Relaxed structures: amorphous Si0.7Ca0.3O1.7 on GaN

The learned potential PET-MAD made the insulator by melting and quenching. DFT then relaxed each cell, the stacks only partly.

A periodic stack with two interfaces, and hydrogen caps where the channel is cut (Ca13Ga120H18N120O84Si31), relaxed in r2SCAN:
386
Lattice="9.5674 5.5237 0 -9.5674 5.5237 0 0 0 49.1814" pbc="T T T"
Ga 0.029 5.491 0.022
Ga -1.62 8.265 0.115
Ga -6.382 5.491 0.275
N -4.774 4.508 0.489
N 1.7 4.619 0.537
N 0.002 1.847 0.561
N 4.787 4.551 0.595
N -3.235 7.325 0.642
N -0.018 7.337 0.638
N 6.394 7.347 0.648
N 1.571 10.099 0.577
N -1.584 4.587 0.702
N 7.965 4.6 0.705
N -6.368 7.333 0.675
N 3.085 7.419 0.779
Ga 1.617 4.611 2.542
Ga -3.179 1.837 2.588
Ga -0.004 1.844 2.55
Ga 3.192 1.858 2.624
Ga -4.764 4.577 2.583
Ga -1.589 4.598 2.61
Ga 4.785 4.597 2.567
Ga 7.968 4.609 2.61
Ga -3.2 7.363 2.593
Ga 0.004 7.359 2.589
Ga 1.571 10.108 2.594
Ga 3.172 7.37 2.65
N 0 0 3.237
N -4.784 2.762 3.237
N -1.595 2.762 3.237
N 1.595 2.762 3.237
N 4.784 2.762 3.237
N -6.378 5.524 3.237
N -3.189 5.524 3.237
N 0 5.524 3.237
N 3.189 5.524 3.237
N 6.378 5.524 3.237
N -1.595 8.286 3.237
N 1.595 8.286 3.237
Ga 0 0 5.194
Ga -4.784 2.762 5.194
Ga -1.595 2.762 5.194
Ga 1.595 2.762 5.194
Ga 4.784 2.762 5.194
Ga -6.378 5.524 5.194
Ga -3.189 5.524 5.194
Ga 0 5.524 5.194
Ga 3.189 5.524 5.194
Ga 6.378 5.524 5.194
Ga -1.595 8.286 5.194
Ga 1.595 8.286 5.194
N -3.189 1.841 5.835
N 0 1.841 5.835
N 3.189 1.841 5.835
N -7.973 4.603 5.835
N -4.784 4.603 5.835
N -1.595 4.603 5.835
N 1.595 4.603 5.835
N 4.784 4.603 5.835
N 7.973 4.603 5.835
N -3.189 7.365 5.835
N 0 7.365 5.835
N 3.189 7.365 5.835
Ga -3.189 1.841 7.792
Ga 0 1.841 7.792
Ga 3.189 1.841 7.792
Ga -7.973 4.603 7.792
Ga -4.784 4.603 7.792
Ga -1.595 4.603 7.792
Ga 1.595 4.603 7.792
Ga 4.784 4.603 7.792
Ga 7.973 4.603 7.792
Ga -3.189 7.365 7.792
Ga 0 7.365 7.792
Ga 3.189 7.365 7.792
N 0 0 8.432
N -4.784 2.762 8.432
N -1.595 2.762 8.432
N 1.595 2.762 8.432
N 4.784 2.762 8.432
N -6.378 5.524 8.432
N -3.189 5.524 8.432
N 0 5.524 8.432
N 3.189 5.524 8.432
N 6.378 5.524 8.432
N -1.595 8.286 8.432
N 1.595 8.286 8.432
Ga 0 0 10.389
Ga -4.784 2.762 10.389
Ga -1.595 2.762 10.389
Ga 1.595 2.762 10.389
Ga 4.784 2.762 10.389
Ga -6.378 5.524 10.389
Ga -3.189 5.524 10.389
Ga 0 5.524 10.389
Ga 3.189 5.524 10.389
Ga 6.378 5.524 10.389
Ga -1.595 8.286 10.389
Ga 1.595 8.286 10.389
N -3.189 1.841 11.029
N 0 1.841 11.029
N 3.189 1.841 11.029
N -7.973 4.603 11.029
N -4.784 4.603 11.029
N -1.595 4.603 11.029
N 1.595 4.603 11.029
N 4.784 4.603 11.029
N 7.973 4.603 11.029
N -3.189 7.365 11.029
N 0 7.365 11.029
N 3.189 7.365 11.029
H -3.189 1.841 12.049
H 0 1.841 12.049
H 3.189 1.841 12.049
H -7.973 4.603 12.049
H -1.595 4.603 12.049
H 4.784 4.603 12.049
H -3.189 7.365 12.049
H 0 7.365 12.049
H 3.189 7.365 12.049
H -3.189 1.841 16.009
H 0 1.841 16.009
H 3.189 1.841 16.009
H -7.973 4.603 16.009
H -1.595 4.603 16.009
H 4.784 4.603 16.009
H -3.189 7.365 16.009
H 0 7.365 16.009
H 3.189 7.365 16.009
N -3.189 1.841 17.029
N 0 1.841 17.029
N 3.189 1.841 17.029
N -7.973 4.603 17.029
N -4.784 4.603 17.029
N -1.595 4.603 17.029
N 1.595 4.603 17.029
N 4.784 4.603 17.029
N 7.973 4.603 17.029
N -3.189 7.365 17.029
N 0 7.365 17.029
N 3.189 7.365 17.029
Ga 0 0 17.669
Ga -4.784 2.762 17.669
Ga -1.595 2.762 17.669
Ga 1.595 2.762 17.669
Ga 4.784 2.762 17.669
Ga -6.378 5.524 17.669
Ga -3.189 5.524 17.669
Ga 0 5.524 17.669
Ga 3.189 5.524 17.669
Ga 6.378 5.524 17.669
Ga -1.595 8.286 17.669
Ga 1.595 8.286 17.669
N 0 0 19.626
N -4.784 2.762 19.626
N -1.595 2.762 19.626
N 1.595 2.762 19.626
N 4.784 2.762 19.626
N -6.378 5.524 19.626
N -3.189 5.524 19.626
N 0 5.524 19.626
N 3.189 5.524 19.626
N 6.378 5.524 19.626
N -1.595 8.286 19.626
N 1.595 8.286 19.626
Ga -3.189 1.841 20.266
Ga 0 1.841 20.266
Ga 3.189 1.841 20.266
Ga -7.973 4.603 20.266
Ga -4.784 4.603 20.266
Ga -1.595 4.603 20.266
Ga 1.595 4.603 20.266
Ga 4.784 4.603 20.266
Ga 7.973 4.603 20.266
Ga -3.189 7.365 20.266
Ga 0 7.365 20.266
Ga 3.189 7.365 20.266
N -3.189 1.841 22.223
N 0 1.841 22.223
N 3.189 1.841 22.223
N -7.973 4.603 22.223
N -4.784 4.603 22.223
N -1.595 4.603 22.223
N 1.595 4.603 22.223
N 4.784 4.603 22.223
N 7.973 4.603 22.223
N -3.189 7.365 22.223
N 0 7.365 22.223
N 3.189 7.365 22.223
Ga 0 0 22.863
Ga -4.784 2.762 22.863
Ga -1.595 2.762 22.863
Ga 1.595 2.762 22.863
Ga 4.784 2.762 22.863
Ga -6.378 5.524 22.863
Ga -3.189 5.524 22.863
Ga 0 5.524 22.863
Ga 3.189 5.524 22.863
Ga 6.378 5.524 22.863
Ga -1.595 8.286 22.863
Ga 1.595 8.286 22.863
N 0 0 24.82
N -4.784 2.762 24.82
N -1.595 2.762 24.82
N 1.595 2.762 24.82
N 4.784 2.762 24.82
N -6.378 5.524 24.82
N -3.189 5.524 24.82
N 0 5.524 24.82
N 3.189 5.524 24.82
N 6.378 5.524 24.82
N -1.595 8.286 24.82
N 1.595 8.286 24.82
Ga 4.781 4.619 25.417
Ga -3.196 7.362 25.439
Ga -0.005 1.842 25.509
Ga 3.171 1.833 25.458
Ga -3.188 1.852 25.488
Ga -7.974 4.61 25.464
Ga -4.784 4.6 25.506
Ga -1.578 4.599 25.498
Ga 1.598 4.598 25.485
Ga 0.007 7.371 25.475
Ga 3.195 7.377 25.496
Ga -1.581 10.133 25.456
N 4.79 4.66 27.325
N 3.152 1.83 27.39
N -3.172 1.864 27.442
N -7.96 4.645 27.375
N 1.615 4.601 27.432
N -3.229 7.367 27.374
N 0.007 7.408 27.43
N 3.21 7.412 27.45
N -1.556 10.146 27.392
N -0.017 1.856 27.473
N -4.75 4.605 27.499
N -1.528 4.617 27.481
Ga 4.738 2.815 27.896
Ga -3.138 5.535 28.045
Ga 3.216 5.538 28.044
Ga 6.394 5.515 27.959
Ga -1.621 8.316 27.985
Ga 0.018 0.012 28.108
Ga 1.599 2.763 28.133
Ga -6.371 5.538 28.07
Ga 0.077 5.586 28.093
Ga 1.61 8.348 28.073
Ga -4.76 2.752 28.177
Ga -1.591 2.764 28.152
O 4.115 3.229 29.552
O 6.441 5.329 29.749
O -2.09 8.273 29.747
O 3.06 5.772 29.838
O 1.249 2.756 29.929
O -9.308 5.437 29.948
O -6.568 5.463 29.93
O -2.779 5.655 29.9
O 0.357 5.89 29.942
O 1.636 8.702 29.872
O -4.48 2.72 30.024
O -1.81 2.837 30.046
Si -7.949 4.692 30.435
Si -2.68 7.089 30.61
Si 1.792 5.89 30.773
Si -3.17 2.587 30.921
Si 4.373 3.129 31.09
Si 6.312 5.179 31.297
O -4.129 7.431 31.312
Si 1.549 2.958 31.485
Ca -0.92 4.62 31.464
O 1.508 4.582 31.745
O 4.932 4.474 31.804
O 3.094 2.519 31.902
O 6.535 6.716 31.858
O 2.055 7.02 31.903
O -1.783 6.985 31.968
O -3.061 3.741 32.112
O -7.778 4.907 32.075
O -2.095 9.824 32.1
Ca -5.529 5.781 32.203
O 0.484 2.391 32.517
O 0.06 8.559 32.633
Si -1.523 8.413 32.762
Ca -0.817 0.685 32.917
Si 1.263 7.591 33.168
Si -3.045 4.263 33.707
Si -7.783 4.716 33.757
O -1.479 4.765 33.851
O -4.097 5.412 33.884
O 0.596 6.39 33.977
O 2.191 8.651 33.99
O -6.7 5.797 34.203
O -2.119 8.331 34.226
O 0.407 10.615 34.46
O -3.419 2.995 34.647
O -1.272 1.545 34.929
Si -0.355 5.446 34.93
Ca 1.082 2.319 35.249
O 0.461 4.32 35.616
Si -2.517 2.122 35.685
Si -2.101 7.796 35.821
Ca -5.289 6.01 35.943
O -1.129 6.499 35.901
O -3.626 7.455 36.136
Ca 5.338 4.1 36.202
O 3.265 2.661 36.321
O 6.095 6.471 36.519
O -1.72 9.114 36.664
Ca 0.134 10.405 36.722
O -2.453 3.007 37.089
O 0.279 1.555 37.268
O -7.18 4.849 37.546
Si 3.375 2.835 37.931
Si 6.136 7.478 37.894
O 4.548 3.894 38.268
O 4.79 7.956 38.52
O 1.929 3.231 38.595
O -5.8 6.846 38.551
Si 0.706 2.153 38.679
Si -6.899 5.658 38.876
O 6.999 6.718 39.125
O 1.338 0.86 39.517
O -0.493 2.761 39.612
Ca 6.033 4.563 39.772
O -6.37 4.81 40.241
Si -1.717 1.993 40.33
O -1.389 9.3 40.513
Ca 4.601 8.064 40.662
O -2.688 2.903 41.234
O -1.101 0.819 41.277
O 4.983 6.012 41.424
Si -0.649 10.323 41.478
O 5.315 3.49 41.654
Si -7.011 4.916 41.742
O 0.962 10.239 41.744
Ca -2.459 7.779 42.141
Si 4.821 4.791 42.444
O 3.251 9.1 42.456
O -6.451 6.177 42.626
O -1.313 9.918 42.947
O 3.326 4.782 43.148
O -1.163 6.208 43.076
Ca -2.517 3.027 43.498
O 5.774 4.921 43.835
O -4.114 7.164 43.875
Si -5.837 3.435 44.041
Si -5.494 6.367 43.96
Si 7.39 5.139 44.084
O 0.927 4.739 44.189
O 4.912 7.902 44.18
Si -0.344 5.766 44.336
O -5.115 4.84 44.416
Si 2.503 4.896 44.514
O 7.557 6.653 44.496
O 2.377 8.767 44.935
O -1.469 4.849 45.223
O -6.4 6.907 45.216
O 0.22 7.064 45.193
O 2.717 6.311 45.326
O -1.87 9.624 45.333
O 3.161 3.927 45.633
Ca 5.224 6.37 45.784
Si 1.688 7.535 45.76
Ca -3.035 7.36 45.859
Si 3.173 2.491 46.387
Si -1.531 4.601 46.853
Si -1.594 9.963 46.898
O -4.97 7.958 47.249
O -1.874 3.092 47.332
O -2.793 5.567 47.34
O 1.645 7.872 47.319
O 1.917 2.34 47.368
O -0.128 5.148 47.427
O 6.685 5.337 47.354
O -0.216 10.646 47.351
O -1.773 8.441 47.482
O 4.375 6.714 47.86
Ga 1.62 2.749 49.114
Ga -1.621 2.77 49.144
Ga 9.534 5.511 49.133
Ga 3.32 5.681 49.137
Ga -4.8 8.239 49.119
Ga 1.555 8.23 49.107
Ga -3.145 5.499 49.172
Ga 6.364 5.518 49.165
Ga 4.718 8.068 49.159

A periodic stack with two interfaces, and hydrogen caps where the channel is cut (Ca13Ga120H18N120O84Si31), relaxed in r2SCAN:
386
Lattice="9.5674 5.5237 0 -9.5674 5.5237 0 0 0 47.8037" pbc="T T T"
Ga 1.577 2.748 0.005
Ga -6.388 5.522 0.013
Ga 6.302 5.461 0.072
Ga -4.848 8.224 0.08
Ga -0.004 11.023 0.31
N -1.645 4.518 0.519
N -0.037 1.83 0.63
N -4.813 4.585 0.639
N 1.552 4.604 0.598
N 3.192 7.341 0.595
N -3.2 7.365 0.607
N 1.586 10.075 0.631
N 3.145 1.82 0.727
N 4.714 4.542 0.717
N 7.95 4.596 0.66
N -0.037 7.349 0.691
N 6.331 7.296 0.675
Ga -1.604 4.592 2.531
Ga 3.186 1.841 2.627
Ga -0.008 1.863 2.613
Ga -4.783 4.6 2.577
Ga 1.591 4.611 2.566
Ga 4.767 4.595 2.626
Ga -3.19 7.364 2.575
Ga -0.004 7.362 2.6
Ga 3.196 7.361 2.566
Ga 6.371 7.361 2.596
Ga -1.612 10.116 2.632
Ga 1.612 10.11 2.618
N 0 0 3.237
N -4.784 2.762 3.237
N -1.595 2.762 3.237
N 1.595 2.762 3.237
N 4.784 2.762 3.237
N -6.378 5.524 3.237
N -3.189 5.524 3.237
N 0 5.524 3.237
N 3.189 5.524 3.237
N 6.378 5.524 3.237
N -1.595 8.286 3.237
N 1.595 8.286 3.237
Ga 0 0 5.194
Ga -4.784 2.762 5.194
Ga -1.595 2.762 5.194
Ga 1.595 2.762 5.194
Ga 4.784 2.762 5.194
Ga -6.378 5.524 5.194
Ga -3.189 5.524 5.194
Ga 0 5.524 5.194
Ga 3.189 5.524 5.194
Ga 6.378 5.524 5.194
Ga -1.595 8.286 5.194
Ga 1.595 8.286 5.194
N -3.189 1.841 5.835
N 0 1.841 5.835
N 3.189 1.841 5.835
N -7.973 4.603 5.835
N -4.784 4.603 5.835
N -1.595 4.603 5.835
N 1.595 4.603 5.835
N 4.784 4.603 5.835
N 7.973 4.603 5.835
N -3.189 7.365 5.835
N 0 7.365 5.835
N 3.189 7.365 5.835
Ga -3.189 1.841 7.792
Ga 0 1.841 7.792
Ga 3.189 1.841 7.792
Ga -7.973 4.603 7.792
Ga -4.784 4.603 7.792
Ga -1.595 4.603 7.792
Ga 1.595 4.603 7.792
Ga 4.784 4.603 7.792
Ga 7.973 4.603 7.792
Ga -3.189 7.365 7.792
Ga 0 7.365 7.792
Ga 3.189 7.365 7.792
N 0 0 8.432
N -4.784 2.762 8.432
N -1.595 2.762 8.432
N 1.595 2.762 8.432
N 4.784 2.762 8.432
N -6.378 5.524 8.432
N -3.189 5.524 8.432
N 0 5.524 8.432
N 3.189 5.524 8.432
N 6.378 5.524 8.432
N -1.595 8.286 8.432
N 1.595 8.286 8.432
Ga 0 0 10.389
Ga -4.784 2.762 10.389
Ga -1.595 2.762 10.389
Ga 1.595 2.762 10.389
Ga 4.784 2.762 10.389
Ga -6.378 5.524 10.389
Ga -3.189 5.524 10.389
Ga 0 5.524 10.389
Ga 3.189 5.524 10.389
Ga 6.378 5.524 10.389
Ga -1.595 8.286 10.389
Ga 1.595 8.286 10.389
N -3.189 1.841 11.029
N 0 1.841 11.029
N 3.189 1.841 11.029
N -7.973 4.603 11.029
N -4.784 4.603 11.029
N -1.595 4.603 11.029
N 1.595 4.603 11.029
N 4.784 4.603 11.029
N 7.973 4.603 11.029
N -3.189 7.365 11.029
N 0 7.365 11.029
N 3.189 7.365 11.029
H -3.189 1.841 12.049
H 0 1.841 12.049
H 3.189 1.841 12.049
H -7.973 4.603 12.049
H -1.595 4.603 12.049
H 4.784 4.603 12.049
H -3.189 7.365 12.049
H 0 7.365 12.049
H 3.189 7.365 12.049
H -3.189 1.841 16.009
H 0 1.841 16.009
H 3.189 1.841 16.009
H -7.973 4.603 16.009
H -1.595 4.603 16.009
H 4.784 4.603 16.009
H -3.189 7.365 16.009
H 0 7.365 16.009
H 3.189 7.365 16.009
N -3.189 1.841 17.029
N 0 1.841 17.029
N 3.189 1.841 17.029
N -7.973 4.603 17.029
N -4.784 4.603 17.029
N -1.595 4.603 17.029
N 1.595 4.603 17.029
N 4.784 4.603 17.029
N 7.973 4.603 17.029
N -3.189 7.365 17.029
N 0 7.365 17.029
N 3.189 7.365 17.029
Ga 0 0 17.669
Ga -4.784 2.762 17.669
Ga -1.595 2.762 17.669
Ga 1.595 2.762 17.669
Ga 4.784 2.762 17.669
Ga -6.378 5.524 17.669
Ga -3.189 5.524 17.669
Ga 0 5.524 17.669
Ga 3.189 5.524 17.669
Ga 6.378 5.524 17.669
Ga -1.595 8.286 17.669
Ga 1.595 8.286 17.669
N 0 0 19.626
N -4.784 2.762 19.626
N -1.595 2.762 19.626
N 1.595 2.762 19.626
N 4.784 2.762 19.626
N -6.378 5.524 19.626
N -3.189 5.524 19.626
N 0 5.524 19.626
N 3.189 5.524 19.626
N 6.378 5.524 19.626
N -1.595 8.286 19.626
N 1.595 8.286 19.626
Ga -3.189 1.841 20.266
Ga 0 1.841 20.266
Ga 3.189 1.841 20.266
Ga -7.973 4.603 20.266
Ga -4.784 4.603 20.266
Ga -1.595 4.603 20.266
Ga 1.595 4.603 20.266
Ga 4.784 4.603 20.266
Ga 7.973 4.603 20.266
Ga -3.189 7.365 20.266
Ga 0 7.365 20.266
Ga 3.189 7.365 20.266
N -3.189 1.841 22.223
N 0 1.841 22.223
N 3.189 1.841 22.223
N -7.973 4.603 22.223
N -4.784 4.603 22.223
N -1.595 4.603 22.223
N 1.595 4.603 22.223
N 4.784 4.603 22.223
N 7.973 4.603 22.223
N -3.189 7.365 22.223
N 0 7.365 22.223
N 3.189 7.365 22.223
Ga 0 0 22.863
Ga -4.784 2.762 22.863
Ga -1.595 2.762 22.863
Ga 1.595 2.762 22.863
Ga 4.784 2.762 22.863
Ga -6.378 5.524 22.863
Ga -3.189 5.524 22.863
Ga 0 5.524 22.863
Ga 3.189 5.524 22.863
Ga 6.378 5.524 22.863
Ga -1.595 8.286 22.863
Ga 1.595 8.286 22.863
N 0 0 24.82
N -4.784 2.762 24.82
N -1.595 2.762 24.82
N 1.595 2.762 24.82
N 4.784 2.762 24.82
N -6.378 5.524 24.82
N -3.189 5.524 24.82
N 0 5.524 24.82
N 3.189 5.524 24.82
N 6.378 5.524 24.82
N -1.595 8.286 24.82
N 1.595 8.286 24.82
Ga 1.596 4.615 25.437
Ga 4.792 4.608 25.441
Ga -6.363 7.363 25.45
Ga 0.007 7.368 25.448
Ga 0.002 1.838 25.473
Ga -3.174 1.856 25.509
Ga -7.972 4.604 25.453
Ga -4.785 4.604 25.496
Ga -1.602 4.601 25.525
Ga 7.967 4.608 25.465
Ga -3.182 7.366 25.461
Ga 3.19 7.376 25.463
N 0.072 1.844 27.441
N -7.957 4.622 27.37
N 1.613 4.647 27.362
N 7.967 4.641 27.405
N 4.823 4.652 27.364
N -6.297 7.39 27.384
N -3.148 7.391 27.393
N 0.036 7.382 27.36
N 3.218 7.405 27.401
N -3.102 1.914 27.494
N -4.78 4.622 27.462
N -1.602 4.616 27.555
Ga 1.695 2.805 27.945
Ga 4.846 2.831 28.003
Ga -9.535 5.509 28.038
Ga 0.034 5.577 28.043
Ga 3.207 5.551 27.969
Ga -1.557 8.297 28.006
Ga 1.626 8.306 28.035
Ga -4.763 2.799 28.106
Ga -6.388 5.553 28.057
Ga -3.229 5.594 28.143
Ga 6.395 5.563 28.062
Ga -1.453 2.77 28.2
O 1.916 3.055 29.747
O 5.052 3.027 29.838
O -6.748 5.626 29.817
O 0.163 5.585 29.835
O 3.528 5.609 29.776
O -1.285 8.33 29.81
O 6.203 5.868 29.919
O -3.708 5.957 29.893
O 4.686 8.058 29.942
O 1.409 8.477 29.853
O -0.157 10.693 29.873
O -0.751 2.502 30.121
Si 0.017 9.122 30.338
Si 4.753 6.507 30.422
Si -4.149 7.244 30.734
Si 0.73 2.736 30.791
Si -6.83 6.083 31.333
Si 0.1 5.477 31.404
Ca 7.973 6.153 31.386
Ca 3.473 4.074 31.459
O 1.345 1.463 31.643
O -5.563 7.126 31.613
O 0.819 4.043 31.808
O -3.056 7.659 31.867
O -1.413 5.541 31.973
O 4.516 6.307 31.989
O -0.048 9.195 31.987
O 0.932 6.677 32.174
O -6.83 4.927 32.428
Ca 3.354 8.267 32.638
Si -2.196 6.676 32.819
Si 0.326 7.948 33.036
O -0.815 1.09 33.383
O -1.096 7.514 33.674
O -3.219 5.983 33.81
Ca -8.545 5.281 33.95
O 1.453 8.5 33.99
O -2.818 2.612 34.219
Si -1.217 2.183 34.514
O 4.27 3.95 34.518
O -0.348 3.474 34.686
O 4.257 7.567 34.81
O -4.715 4.422 35.046
O -5.52 6.828 34.952
Si -4.168 5.935 35.086
Si -4.002 2.983 35.21
O 6.858 4.683 35.357
Si 3.724 2.752 35.596
Si 5.316 4.491 35.712
O -1.245 1.313 35.925
O 2.054 6.33 35.923
O -0.068 9.963 35.901
Si 3.529 6.82 36.096
Si 8.171 5.261 36.226
O 2.352 2.898 36.336
Ca 0.663 4.53 36.295
O -3.339 6.327 36.393
O 4.683 5.747 36.497
O 4.934 3.207 36.671
O -3.54 2.9 36.769
Ca 0.785 8.003 36.935
O -0.73 6.349 36.95
O 3.569 7.948 37.308
Si -2.185 6.612 37.507
O 7.73 5.146 37.793
Si -4.571 2.802 38.024
O -2.251 8.127 38.134
Ca 3.328 3.087 38.621
O 1.159 4.609 38.574
O -2.584 5.603 38.758
O -4.751 4.138 38.881
O -5.051 6.801 38.869
Si -2.328 9.563 38.851
O 5.524 7.16 39.013
O 1.511 7.328 39.142
O 5.729 4.448 39.349
Si -4.161 5.613 39.335
O 3.497 5.534 39.357
Si 1.848 5.791 39.405
Si 5.02 5.846 39.801
O -1.416 9.656 40.153
Ca -0.844 4.689 40.371
O 2.816 2.943 40.85
O 1.511 5.422 40.978
O -3.886 5.57 40.957
Ca 2.219 8.363 41.144
O 5.277 6.116 41.387
O -0.956 6.503 41.514
O 0.321 3.139 41.567
O -6.361 4.873 41.61
Si 1.738 3.892 41.651
O 0.671 9.682 41.689
Si -0.892 9.91 41.664
O -4.239 3.213 41.899
Si -4.838 4.744 42.009
Ca 1.333 0.861 42.092
O 8.424 5.792 42.382
Ca 4.273 2.747 42.523
Si 4.972 7.278 42.524
O -1.719 8.814 42.642
Si -1.231 7.243 42.846
O 3.422 7.27 42.865
O 2.412 4.199 43.07
O -4.545 5.37 43.49
O -2.346 6.608 43.832
O -6.755 7.138 43.785
O 6.001 7.076 43.831
O 0.114 7.362 43.844
O 5.122 4.261 43.914
Ca 7.277 5.057 44.147
Ca 2.16 6.018 44.159
O -2.572 3.959 44.429
Si -3.251 5.438 44.471
Si -3.146 2.583 45.067
Si 2.835 1.748 45.352
Si 4.7 4.316 45.432
Si -0.01 7.465 45.477
O 3.488 5.296 45.942
O -1.937 1.928 45.963
O 1.611 2.585 46.01
O -4.454 2.815 45.981
O 4.247 2.763 45.965
O -3.553 5.844 45.986
O -0.107 5.911 45.976
O 1.451 8.002 45.973
O -1.195 8.457 45.981
O -6.554 5.838 46.061
O 6.088 4.778 46.179
Ga -1.669 2.625 47.695
Ga -3.243 5.508 47.723
Ga -0.054 5.519 47.767
Ga 3.177 5.49 47.786
Ga 1.576 8.222 47.792
Ga -1.605 8.289 47.784
Ga 4.79 8.274 47.766
